Relaxed point defects in Zr3Cu4Ge6 (I4/mmm)

Each is one defect in a periodic cell, named by the atoms that it adds and removes. Nearby atoms may have rearranged, and its site needn't be the most stable one. Unless it was free, the lattice is the bulk crystal's, which may come from another functional.

One interstitial H atom (Cu16Ge24HZr12), relaxed in r2SCAN with the lattice free:
53
Lattice="1.9037 -1.9065 -14.5889 1.9128 -9.487 -14.5937 -11.3916 11.4026 29.1867" pbc="T T T"
Ge 1.9 -5.709 -18.836
Cu 1.9 -7.603 -17.242
Zr 1.898 -5.704 -14.589
Ge -0.005 -3.809 -13.385
Cu -0.019 -1.912 -11.951
Cu -0.012 -5.701 -11.949
Cu -1.894 -3.805 -11.934
Zr -0.01 -3.802 -9.491
Zr 0.003 -0.018 -9.481
Ge 0 -5.696 -7.296
Ge -1.897 -3.804 -7.286
Ge -3.778 -1.886 -7.281
Ge -0.02 -1.89 -7.283
Zr -1.9 -1.907 -5.099
Ge -3.787 -0.007 -4.241
Ge -0.017 -0.011 -4.245
Cu -1.897 -3.797 -2.645
Cu -3.795 -1.903 -2.642
Cu -0.009 -1.907 -2.648
Cu -1.901 -0.007 -2.641
Ge -1.901 -1.902 -1.21
Ge -1.904 1.889 -1.211
Zr -3.798 -0.007 0.001
Zr -0.011 -0.007 0.003
Ge -5.682 1.894 1.204
Ge -1.922 1.891 1.202
Cu -5.682 -0.001 2.643
Cu -7.589 1.923 2.605
Cu -5.688 3.791 2.647
Cu -3.802 1.891 2.662
Ge -7.591 0.035 4.187
Ge -3.801 0.001 4.266
Ge -3.806 3.781 4.263
Zr -5.707 1.892 5.109
Zr -5.695 5.689 5.102
Ge -7.592 1.897 7.308
Ge -3.805 1.898 7.301
Ge -5.7 3.795 7.3
Ge -7.599 5.686 7.485
Zr -7.59 0.031 9.512
Zr -7.594 3.767 9.52
Zr -3.808 3.797 9.487
Ge -5.703 5.69 10.351
Cu -5.703 3.795 11.949
Cu -7.597 5.695 11.948
Cu -7.593 1.904 11.954
Ge -7.6 3.802 13.38
Ge -7.604 7.589 13.385
Zr -5.707 5.693 14.593
Ge -7.598 7.59 15.799
Cu -9.498 7.596 17.227
Ge -9.497 5.688 18.81
H -9.498 7.937 20.381

One interstitial Ni atom (Cu36Ge54NiZr27), relaxed in r2SCAN with the lattice free:
118
Lattice="-11.3995 0 0 0 -11.3995 0 17.0992 17.0993 14.5054" pbc="T T T"
Zr -7.599 -7.601 0.033
Zr -3.799 -3.802 0.009
Zr 0.001 -3.802 0.009
Zr -3.799 -0.001 0.009
Zr 0.001 -0.001 0.009
Ge -9.502 -9.505 1.203
Ge -5.696 -9.505 1.203
Ge -1.899 -9.51 1.195
Ge -9.502 -5.698 1.203
Ge -5.696 -5.698 1.203
Ge -1.899 -5.692 1.195
Ge -9.508 -1.902 1.195
Ge -5.69 -1.902 1.195
Ge -1.899 -1.902 1.21
Cu -5.705 -7.601 2.623
Cu -1.899 -7.601 2.606
Cu 1.907 -7.601 2.623
Cu -7.599 -5.708 2.623
Cu -3.796 -5.692 2.63
Cu -0.002 -5.692 2.63
Cu -5.689 -3.799 2.63
Cu -1.899 -3.798 2.649
Cu 1.891 -3.799 2.63
Cu -7.599 -1.902 2.606
Cu -3.795 -1.902 2.649
Cu -0.003 -1.902 2.649
Cu -5.689 -0.004 2.63
Cu -1.899 -0.005 2.649
Cu 1.891 -0.004 2.63
Cu -7.599 1.904 2.623
Cu -3.796 1.889 2.63
Cu -0.002 1.889 2.63
Ge -3.796 -3.798 4.249
Ge -0.002 -3.798 4.249
Ge 3.801 -3.806 4.207
Ge -3.796 -0.005 4.249
Ge -0.002 -0.005 4.249
Ge 3.801 0.003 4.207
Ge -3.804 3.798 4.207
Ge 0.006 3.798 4.207
Ge 3.801 3.798 4.231
Zr 1.925 -1.902 5.05
Zr 5.677 -1.902 5.05
Zr -1.899 1.922 5.05
Zr -1.899 5.674 5.05
Zr -1.899 -1.902 5.107
Zr 1.906 1.903 5.066
Zr 5.696 1.903 5.066
Zr 1.906 5.693 5.066
Zr 5.696 5.693 5.066
Ge 0.208 -1.902 7.199
Ge 3.801 -1.902 7.245
Ge 7.394 -1.902 7.199
Ge -1.899 0.205 7.199
Ge 3.801 1.923 7.249
Ge -1.899 3.798 7.245
Ge 1.926 3.798 7.249
Ge 5.675 3.798 7.249
Ge 3.801 5.673 7.249
Ge -1.899 7.391 7.199
Ge 1.917 0.024 7.253
Ge 5.685 0.024 7.253
Ge 0.026 1.914 7.253
Ge 7.575 1.914 7.253
Ge 0.026 5.682 7.253
Ge 7.575 5.682 7.253
Ge 1.917 7.573 7.253
Ge 5.685 7.573 7.253
Ni 9.501 9.498 8.105
Zr 0.02 0.018 9.445
Zr 3.801 0.013 9.429
Zr 7.581 0.018 9.445
Zr 0.015 3.798 9.429
Zr 3.801 3.798 9.442
Zr 7.586 3.798 9.429
Zr 0.02 7.579 9.444
Zr 3.801 7.584 9.429
Zr 7.581 7.579 9.444
Ge 9.501 1.906 10.239
Ge 9.501 5.69 10.239
Ge 1.909 9.498 10.239
Ge 5.693 9.498 10.239
Ge 1.907 1.904 10.268
Ge 5.695 1.904 10.268
Ge 1.907 5.692 10.268
Ge 5.695 5.692 10.268
Ge 9.501 9.498 10.421
Cu 5.701 3.798 11.874
Cu 9.501 3.798 11.85
Cu 13.3 3.798 11.874
Cu 3.801 5.698 11.874
Cu 7.597 5.699 11.861
Cu 11.404 5.699 11.861
Cu 5.701 7.595 11.861
Cu 9.501 7.552 11.873
Cu 13.3 7.595 11.861
Cu 3.801 9.498 11.85
Cu 7.554 9.498 11.873
Cu 11.447 9.498 11.873
Cu 5.701 11.401 11.861
Cu 9.501 11.444 11.873
Cu 13.3 11.401 11.861
Cu 3.801 13.297 11.874
Cu 7.597 13.297 11.861
Cu 11.404 13.297 11.861
Ge 7.597 7.595 13.299
Ge 11.404 7.595 13.299
Ge 15.2 7.603 13.288
Ge 7.597 11.401 13.299
Ge 11.404 11.401 13.299
Ge 15.2 11.393 13.288
Ge 7.606 15.198 13.288
Ge 11.395 15.198 13.288
Ge 15.2 15.198 13.301
Zr 9.501 5.695 14.498
Zr 5.697 9.498 14.498
Zr 13.304 9.498 14.498
Zr 9.501 13.301 14.498

One interstitial O atom (Cu36Ge54OZr27), relaxed in r2SCAN with the lattice free:
118
Lattice="-11.3902 0 0 0 -11.394 0 17.0853 17.091 14.563" pbc="T T T"
Zr -7.597 -3.798 -0.001
Zr -3.797 -3.798 -0.001
Zr -7.597 -0.002 -0.001
Zr -3.797 -0.002 -0.001
Ge -9.493 -9.494 1.216
Ge -5.697 -9.494 1.204
Ge -1.902 -9.494 1.216
Ge -9.493 -5.7 1.216
Ge -5.697 -5.7 1.204
Ge -1.902 -5.7 1.216
Ge -9.493 -1.9 1.209
Ge -5.697 -1.9 1.202
Ge -1.901 -1.9 1.209
Cu -5.697 -7.597 2.638
Cu -1.906 -7.597 2.646
Cu 1.902 -7.597 2.646
Cu -7.591 -5.699 2.638
Cu -3.803 -5.699 2.638
Cu -0.002 -5.7 2.642
Cu -5.697 -3.8 2.631
Cu -1.903 -3.798 2.644
Cu 1.899 -3.798 2.644
Cu -7.592 -1.9 2.639
Cu -3.803 -1.9 2.639
Cu -0.002 -1.9 2.64
Cu -5.697 0 2.631
Cu -1.903 -0.002 2.644
Cu 1.899 -0.002 2.644
Cu -7.591 1.899 2.638
Cu -3.803 1.899 2.638
Cu -0.002 1.9 2.642
Ge -3.811 -3.807 4.241
Ge -0.002 -3.801 4.235
Ge 3.807 -3.807 4.241
Ge -3.811 0.007 4.241
Ge -0.002 0.001 4.235
Ge 3.807 0.007 4.241
Ge -3.805 3.797 4.245
Ge -0.002 3.797 4.246
Ge 3.801 3.797 4.245
Zr -1.943 -1.9 5.071
Zr 1.939 -1.9 5.071
Zr 5.693 -1.9 5.078
Zr -1.908 1.906 5.067
Zr 1.904 1.906 5.067
Zr 5.693 1.901 5.088
Zr -1.908 5.688 5.067
Zr 1.904 5.688 5.067
Zr 5.693 5.693 5.088
Ge -0.002 -1.9 6.941
Ge 3.805 -1.9 7.273
Ge 7.581 -1.9 7.273
Ge -1.925 0.047 7.252
Ge 1.921 0.047 7.252
Ge 5.693 -0.006 7.271
Ge -0.002 1.896 7.251
Ge 3.798 1.902 7.262
Ge 7.588 1.902 7.262
Ge -1.912 3.797 7.263
Ge 1.908 3.797 7.263
Ge 5.693 3.797 7.263
Ge -0.002 5.698 7.251
Ge 3.798 5.692 7.262
Ge 7.588 5.692 7.262
Ge -1.925 7.547 7.252
Ge 1.921 7.547 7.252
Ge 5.693 7.6 7.271
O -0.002 9.494 8.747
Zr -0.002 3.797 9.439
Zr 3.783 -0.01 9.455
Zr 7.603 -0.01 9.455
Zr -0.002 0.078 9.484
Zr 3.8 3.797 9.457
Zr 7.586 3.797 9.457
Zr -0.002 7.516 9.484
Zr 3.783 7.604 9.455
Zr 7.603 7.604 9.455
Ge 1.907 1.918 10.314
Ge 5.693 1.901 10.294
Ge 9.479 1.918 10.314
Ge 1.907 5.676 10.314
Ge 5.693 5.693 10.294
Ge 9.479 5.676 10.314
Ge 5.693 9.494 10.299
Ge 1.997 9.494 10.484
Ge 9.389 9.494 10.484
Cu 5.693 3.797 11.907
Cu 9.483 3.797 11.922
Cu 13.293 3.797 11.922
Cu 3.807 5.689 11.908
Cu 7.579 5.689 11.908
Cu 11.388 5.687 11.92
Cu 5.693 7.574 11.898
Cu 9.483 7.553 11.947
Cu 13.293 7.553 11.947
Cu 11.388 9.494 11.904
Cu 5.693 11.414 11.898
Cu 9.483 11.435 11.947
Cu 13.293 11.435 11.947
Cu 3.807 13.299 11.908
Cu 7.579 13.299 11.908
Cu 11.388 13.301 11.92
Cu 3.898 9.494 12
Cu 7.488 9.494 12
Ge 7.577 7.575 13.371
Ge 11.388 7.591 13.362
Ge 15.199 7.575 13.371
Ge 7.577 11.413 13.371
Ge 11.388 11.397 13.362
Ge 15.199 11.413 13.371
Ge 7.59 15.191 13.358
Ge 11.388 15.191 13.356
Ge 15.186 15.191 13.358
Zr 9.49 9.494 14.545
Zr 13.287 9.494 14.545
Zr 5.693 9.494 14.557
Zr 5.693 13.304 14.558
Zr 5.693 17.078 14.558

One interstitial Fe atom (Cu36FeGe54Zr27, net moment 1.4 μB), relaxed in r2SCAN with the lattice free:
118
Lattice="-11.4095 0 0 0 -11.4095 0 17.1142 17.1142 14.4873" pbc="T T T"
Zr -7.605 -7.608 0.038
Zr -3.802 -3.805 0.013
Zr 0.001 -3.805 0.013
Zr -3.802 -0.001 0.013
Zr 0.001 -0.001 0.013
Ge -9.513 -9.516 1.205
Ge -5.698 -9.516 1.205
Ge -1.901 -9.521 1.195
Ge -9.513 -5.7 1.205
Ge -5.698 -5.7 1.205
Ge -1.901 -5.695 1.195
Ge -9.519 -1.903 1.195
Ge -5.692 -1.903 1.195
Ge -1.901 -1.903 1.205
Cu -5.71 -7.608 2.616
Cu -1.901 -7.608 2.597
Cu 1.909 -7.608 2.616
Cu -7.605 -5.712 2.616
Cu -3.798 -5.692 2.631
Cu -0.003 -5.692 2.631
Cu -5.69 -3.801 2.631
Cu -1.901 -3.798 2.65
Cu 1.888 -3.801 2.631
Cu -7.605 -1.903 2.597
Cu -3.795 -1.903 2.65
Cu -0.006 -1.903 2.65
Cu -5.69 -0.006 2.631
Cu -1.901 -0.009 2.65
Cu 1.888 -0.006 2.631
Cu -7.605 1.906 2.616
Cu -3.798 1.886 2.631
Cu -0.003 1.886 2.631
Ge 3.804 -3.81 4.198
Ge 3.804 0.004 4.198
Ge -3.808 3.802 4.198
Ge 0.006 3.802 4.198
Ge 3.804 3.802 4.223
Ge -3.796 -3.799 4.257
Ge -0.005 -3.799 4.257
Ge -3.796 -0.007 4.257
Ge -0.005 -0.007 4.257
Zr 1.935 -1.903 5.041
Zr 5.673 -1.903 5.041
Zr -1.901 1.932 5.041
Zr -1.901 5.671 5.041
Zr -1.901 -1.903 5.108
Zr 1.909 1.907 5.056
Zr 5.699 1.907 5.056
Zr 1.909 5.696 5.056
Zr 5.699 5.696 5.056
Ge 0.22 -1.903 7.186
Ge 3.804 -1.903 7.237
Ge 7.388 -1.903 7.186
Ge 1.923 0.027 7.245
Ge 5.685 0.027 7.245
Ge -1.901 0.218 7.186
Ge 0.03 1.921 7.245
Ge 3.804 1.924 7.243
Ge 7.579 1.921 7.245
Ge -1.901 3.802 7.237
Ge 1.927 3.802 7.243
Ge 5.681 3.802 7.243
Ge 0.03 5.683 7.245
Ge 3.804 5.679 7.243
Ge 7.579 5.683 7.245
Ge -1.901 7.385 7.186
Ge 1.923 7.576 7.245
Ge 5.685 7.576 7.245
Fe -1.901 -1.903 8.045
Zr 0.02 0.017 9.427
Zr 3.804 0.018 9.424
Zr 7.589 0.017 9.427
Zr 0.021 3.802 9.424
Zr 3.804 3.802 9.432
Zr 7.588 3.802 9.424
Zr 0.02 7.586 9.427
Zr 3.804 7.585 9.424
Zr 7.589 7.586 9.427
Ge 9.509 1.901 10.224
Ge 9.509 5.702 10.224
Ge 1.904 9.506 10.224
Ge 5.705 9.506 10.224
Ge 1.906 1.904 10.258
Ge 5.702 1.904 10.258
Ge 1.906 5.699 10.258
Ge 5.702 5.699 10.258
Ge 9.509 9.506 10.387
Cu 9.509 3.802 11.829
Cu 7.606 5.704 11.848
Cu 11.411 5.704 11.848
Cu 5.707 7.604 11.848
Cu 13.311 7.604 11.848
Cu 3.804 9.506 11.829
Cu 5.707 11.409 11.848
Cu 13.311 11.409 11.848
Cu 7.606 13.308 11.848
Cu 11.411 13.308 11.848
Cu 5.707 3.802 11.862
Cu 13.31 3.802 11.862
Cu 3.804 5.705 11.862
Cu 9.509 7.568 11.859
Cu 7.571 9.506 11.859
Cu 11.447 9.506 11.859
Cu 9.509 11.444 11.859
Cu 3.804 13.308 11.862
Ge 7.603 7.601 13.283
Ge 11.414 7.601 13.283
Ge 15.214 7.612 13.268
Ge 7.603 11.412 13.283
Ge 11.414 11.412 13.283
Ge 15.214 11.401 13.268
Ge 7.614 15.211 13.268
Ge 11.403 15.211 13.268
Ge 15.214 15.211 13.278
Zr 9.509 5.698 14.479
Zr 5.701 9.506 14.479
Zr 13.317 9.506 14.479
Zr 9.509 13.314 14.479

One interstitial Cl atom (ClCu36Ge54Zr27), relaxed in r2SCAN with the lattice free:
118
Lattice="-11.4313 0 -0.0306 0 -11.4131 0 -17.1085 17.1197 14.5433" pbc="T T T"
Zr -11.409 -0.001 -0.025
Zr -3.778 -0.001 0.012
Ge -9.508 -9.513 1.189
Ge -5.737 -9.456 1.17
Ge -1.83 -9.474 1.18
Ge -9.497 -5.708 1.194
Ge -5.687 -5.708 1.191
Ge -1.871 -5.708 1.218
Ge -5.737 -1.96 1.17
Ge -9.508 -1.903 1.189
Ge -1.83 -1.942 1.18
Cu -3.78 -2.115 2.507
Cu -13.148 -0.001 2.512
Cu -5.949 -0.001 2.474
Cu -3.78 2.112 2.507
Cu -13.279 -7.592 2.628
Cu -9.492 -7.61 2.623
Cu -11.397 -5.708 2.626
Cu -7.589 -5.708 2.622
Cu -3.787 -5.708 2.634
Cu -13.279 -3.823 2.628
Cu -9.492 -3.806 2.623
Cu -11.392 -1.913 2.645
Cu -7.629 -1.933 2.643
Cu -9.528 -0.001 2.636
Cu -11.392 1.91 2.645
Cu -7.629 1.931 2.643
Cu -5.702 -7.582 2.653
Cu -5.702 -3.834 2.653
Ge -15.294 -0.001 3.528
Ge -15.212 -3.827 4.238
Ge -11.381 -3.817 4.236
Ge -7.599 -3.816 4.245
Ge -7.625 -0.001 4.248
Ge -15.212 3.824 4.238
Ge -11.381 3.814 4.236
Ge -7.599 3.813 4.245
Ge -11.431 -0.001 4.28
Zr -13.308 -1.974 5.011
Zr -17.14 -1.898 5.018
Zr -17.14 1.895 5.018
Zr -13.308 1.971 5.011
Zr -9.499 -1.902 5.088
Zr -9.499 1.899 5.088
Zr -17.123 5.705 5.06
Zr -13.29 5.705 5.089
Zr -9.472 5.705 5.091
Ge -15.079 -0.001 5.896
Ge -19.036 -1.926 7.242
Ge -19.036 1.923 7.242
Ge -17.128 3.827 7.23
Ge -17.128 7.583 7.23
Ge -15.282 -2.077 7.32
Ge -11.256 -2.045 7.289
Ge -17.231 -0.001 7.318
Ge -9.505 -0.001 7.305
Ge -11.256 2.043 7.289
Ge -15.282 2.074 7.32
Ge -13.269 3.782 7.263
Ge -9.454 3.842 7.28
Ge -19.014 5.705 7.251
Ge -15.195 5.705 7.266
Ge -11.379 5.705 7.276
Ge -13.269 7.629 7.263
Ge -9.454 7.568 7.28
Cl -13.078 -0.001 7.893
Zr -18.974 3.805 9.436
Zr -18.974 7.605 9.436
Zr -22.685 -0.001 9.545
Zr -19.001 -0.001 9.474
Zr -15.191 -0.001 9.466
Zr -15.158 3.815 9.487
Zr -11.368 3.8 9.476
Zr -15.158 7.595 9.487
Zr -11.368 7.611 9.476
Ge -20.862 1.914 10.315
Ge -17.074 1.894 10.311
Ge -20.875 5.705 10.266
Ge -17.081 5.705 10.284
Ge -13.27 5.705 10.315
Ge -20.862 9.497 10.315
Ge -17.074 9.516 10.311
Ge -13.263 1.936 10.403
Ge -13.263 9.475 10.403
Cu -24.701 3.833 11.925
Cu -20.88 3.817 11.885
Cu -17.08 3.806 11.898
Cu -22.783 5.705 11.858
Cu -18.981 5.705 11.88
Cu -15.19 5.705 11.902
Cu -24.701 7.577 11.925
Cu -20.88 7.594 11.885
Cu -17.08 7.604 11.898
Cu -22.766 9.501 11.914
Cu -18.967 9.509 11.91
Cu -15.197 9.507 11.929
Cu -24.7 11.412 11.877
Cu -20.863 11.412 11.946
Cu -17.073 11.412 11.92
Cu -22.766 13.322 11.914
Cu -18.967 13.314 11.91
Cu -15.197 13.316 11.929
Ge -26.619 7.6 13.317
Ge -22.778 7.588 13.311
Ge -18.987 7.599 13.317
Ge -26.602 11.412 13.318
Ge -22.8 11.412 13.32
Ge -26.619 15.224 13.317
Ge -22.778 15.236 13.311
Ge -18.987 15.225 13.317
Ge -18.963 11.412 13.351
Zr -24.704 5.705 14.509
Zr -28.496 9.519 14.505
Zr -24.715 9.519 14.508
Zr -20.885 9.508 14.521
Zr -28.496 13.304 14.505
Zr -24.715 13.304 14.508
Zr -20.885 13.315 14.521

One interstitial B atom (BCu36Ge54Zr27), relaxed in r2SCAN with the lattice free:
118
Lattice="-11.3658 0 0 0 -11.3658 0 17.0487 17.0487 14.5658" pbc="T T T"
Zr -7.576 -7.579 0.015
Ge -9.462 -9.464 1.216
Ge -5.691 -9.464 1.216
Ge -1.893 -9.468 1.191
Ge -9.462 -5.693 1.216
Ge -5.691 -5.693 1.216
Ge -1.893 -5.689 1.191
Ge -9.466 -1.896 1.191
Ge -5.687 -1.896 1.191
Ge -1.893 -1.896 1.184
Cu -1.893 -7.579 2.638
Cu -3.786 -5.692 2.631
Cu 0 -5.692 2.631
Cu -5.689 -3.789 2.631
Cu -1.893 -3.793 2.615
Cu 1.903 -3.789 2.631
Cu -7.576 -1.896 2.638
Cu -3.79 -1.896 2.615
Cu 0.003 -1.896 2.615
Cu -5.689 -0.003 2.631
Cu -1.893 0.001 2.615
Cu 1.903 -0.003 2.631
Cu -3.786 1.9 2.631
Cu 0 1.9 2.631
Cu -5.686 -7.579 2.663
Cu 1.899 -7.579 2.663
Cu -7.576 -5.688 2.663
Cu -7.576 1.896 2.663
Ge -3.789 -3.792 4.217
Ge 0.003 -3.792 4.217
Ge -3.789 0 4.217
Ge 0.003 0 4.217
Ge 3.79 -3.789 4.252
Ge 3.79 -0.003 4.252
Ge -3.786 3.787 4.252
Ge 0 3.787 4.252
Ge 3.79 3.787 4.282
Zr -1.893 -1.896 5.029
Zr 1.903 -1.896 5.067
Zr 5.676 -1.896 5.067
Zr -1.893 1.901 5.067
Zr 1.886 1.884 5.096
Zr 5.693 1.884 5.096
Zr -1.893 5.673 5.067
Zr 1.886 5.69 5.096
Zr 5.693 5.69 5.096
Ge 0.003 -1.896 7.216
Ge 7.576 -1.896 7.216
Ge -1.893 0.001 7.216
Ge -1.893 7.573 7.216
Ge 3.79 -1.896 7.266
Ge 1.903 0.01 7.282
Ge 5.676 0.01 7.282
Ge 0.013 1.901 7.282
Ge 3.79 1.894 7.276
Ge 7.566 1.901 7.282
Ge -1.893 3.787 7.266
Ge 1.897 3.787 7.276
Ge 5.682 3.787 7.276
Ge 0.013 5.673 7.282
Ge 3.79 5.68 7.276
Ge 7.566 5.673 7.282
Ge 1.903 7.564 7.282
Ge 5.676 7.564 7.282
B 9.472 9.47 8.646
Zr -0.046 -0.048 9.446
Zr 7.625 -0.048 9.446
Zr 3.79 3.787 9.449
Zr -0.046 7.622 9.446
Zr 7.625 7.622 9.446
Zr 3.79 0.002 9.455
Zr 0.004 3.787 9.455
Zr 7.575 3.787 9.455
Zr 3.79 7.572 9.455
Ge 1.89 1.887 10.289
Ge 5.689 1.887 10.289
Ge 9.472 1.895 10.284
Ge 1.89 5.687 10.289
Ge 5.689 5.687 10.289
Ge 9.472 5.679 10.284
Ge 1.897 9.47 10.284
Ge 5.682 9.47 10.284
Ge 9.472 9.47 10.687
Cu 5.687 3.787 11.897
Cu 9.472 3.787 11.904
Cu 13.258 3.787 11.897
Cu 3.79 5.684 11.897
Cu 7.571 5.675 11.893
Cu 11.374 5.675 11.893
Cu 5.678 7.568 11.893
Cu 13.267 7.568 11.893
Cu 3.79 9.47 11.904
Cu 5.678 11.372 11.893
Cu 13.267 11.372 11.893
Cu 3.79 13.255 11.897
Cu 7.571 13.264 11.893
Cu 11.374 13.264 11.893
Cu 9.472 7.467 11.987
Cu 7.47 9.47 11.987
Cu 11.475 9.47 11.987
Cu 9.472 11.472 11.987
Ge 15.155 7.573 13.344
Ge 15.155 11.367 13.344
Ge 7.576 15.153 13.344
Ge 11.369 15.153 13.344
Ge 15.155 15.153 13.33
Ge 7.553 7.55 13.375
Ge 11.392 7.55 13.375
Ge 7.553 11.389 13.375
Ge 11.392 11.389 13.375
Zr 5.679 5.677 14.551
Zr 9.472 5.685 14.558
Zr 13.266 5.677 14.551
Zr 5.688 9.47 14.558
Zr 13.257 9.47 14.558
Zr 5.679 13.263 14.551
Zr 9.472 13.255 14.558
Zr 13.266 13.263 14.551

One interstitial Be atom (BeCu36Ge54Zr27), relaxed in r2SCAN with the lattice free:
118
Lattice="-11.3827 0 0 0 -11.3827 0 17.0741 17.0741 14.537" pbc="T T T"
Zr -11.375 -7.594 0
Zr -7.582 -7.594 0.014
Zr -3.788 -7.594 0
Zr -11.379 -3.797 0.001
Zr -7.582 -3.801 0
Zr -3.785 -3.797 0.001
Zr -11.379 -0.009 0.001
Zr -7.582 -0.005 0
Zr -3.785 -0.009 0.001
Ge -9.475 -9.488 1.215
Ge -5.689 -9.488 1.215
Ge -1.891 -9.494 1.201
Ge -9.475 -5.701 1.215
Ge -5.689 -5.701 1.215
Ge -1.891 -5.695 1.201
Ge -9.481 -1.903 1.201
Ge -5.683 -1.903 1.201
Ge -1.891 -1.903 1.199
Cu -5.689 -7.594 2.65
Cu -1.891 -7.594 2.635
Cu 1.907 -7.594 2.65
Cu -7.582 -5.701 2.65
Cu -3.786 -5.698 2.635
Cu 0.005 -5.698 2.635
Cu -5.686 -3.799 2.635
Cu -1.891 -3.797 2.638
Cu 1.904 -3.799 2.635
Cu -7.582 -1.903 2.635
Cu -3.785 -1.903 2.638
Cu 0.004 -1.903 2.638
Cu -5.686 -0.007 2.635
Cu -1.891 -0.009 2.638
Cu 1.904 -0.007 2.635
Cu -7.582 1.895 2.65
Cu -3.786 1.892 2.635
Cu 0.005 1.892 2.635
Ge -3.788 -3.801 4.233
Ge 0.007 -3.801 4.233
Ge 3.801 -3.803 4.239
Ge -3.788 -0.005 4.233
Ge 0.007 -0.005 4.233
Ge 3.801 -0.004 4.239
Ge -3.79 3.788 4.239
Ge 0.009 3.788 4.239
Ge 3.801 3.788 4.259
Zr -1.891 -1.903 5.104
Zr 1.911 -1.903 5.067
Zr 5.691 -1.903 5.067
Zr -1.891 1.898 5.067
Zr 1.902 1.89 5.087
Zr 5.699 1.89 5.087
Zr -1.891 5.678 5.067
Zr 1.902 5.687 5.087
Zr 5.699 5.687 5.087
Ge 0.128 -1.903 7.207
Ge 7.474 -1.903 7.207
Ge -1.891 0.115 7.207
Ge -1.891 7.461 7.207
Ge 3.801 -1.903 7.261
Ge 1.917 0.014 7.27
Ge 5.685 0.014 7.27
Ge 0.027 1.904 7.27
Ge 3.801 1.906 7.266
Ge 7.575 1.904 7.27
Ge -1.891 3.788 7.261
Ge 1.919 3.788 7.266
Ge 5.683 3.788 7.266
Ge 0.027 5.672 7.27
Ge 3.801 5.67 7.266
Ge 7.575 5.672 7.27
Ge 1.917 7.563 7.27
Ge 5.685 7.563 7.27
Be 9.492 9.48 8.32
Zr -0.009 -0.022 9.446
Zr 3.801 -0.002 9.446
Zr 7.611 -0.022 9.446
Zr 0.01 3.788 9.446
Zr 7.591 3.788 9.446
Zr -0.009 7.598 9.446
Zr 3.801 7.579 9.446
Zr 7.611 7.598 9.446
Zr 3.801 3.788 9.453
Ge 1.901 1.888 10.28
Ge 5.701 1.888 10.28
Ge 9.492 1.895 10.281
Ge 1.901 5.689 10.28
Ge 5.701 5.689 10.28
Ge 9.492 5.681 10.281
Ge 1.908 9.48 10.281
Ge 5.694 9.48 10.281
Ge 9.492 9.48 10.545
Cu 5.698 3.788 11.887
Cu 9.492 3.788 11.89
Cu 13.286 3.788 11.887
Cu 3.801 5.686 11.887
Cu 7.591 5.683 11.886
Cu 11.393 5.683 11.886
Cu 9.492 7.516 11.944
Cu 5.695 7.579 11.886
Cu 13.289 7.579 11.886
Cu 3.801 9.48 11.89
Cu 7.528 9.48 11.944
Cu 11.456 9.48 11.944
Cu 5.695 11.381 11.886
Cu 9.492 11.444 11.944
Cu 13.289 11.381 11.886
Cu 3.801 13.273 11.887
Cu 7.591 13.277 11.886
Cu 11.393 13.277 11.886
Ge 7.579 7.567 13.346
Ge 11.405 7.567 13.346
Ge 15.184 7.58 13.325
Ge 7.579 11.393 13.346
Ge 11.405 11.393 13.346
Ge 15.184 11.379 13.325
Ge 7.593 15.171 13.325
Ge 11.392 15.171 13.325
Ge 15.184 15.171 13.321
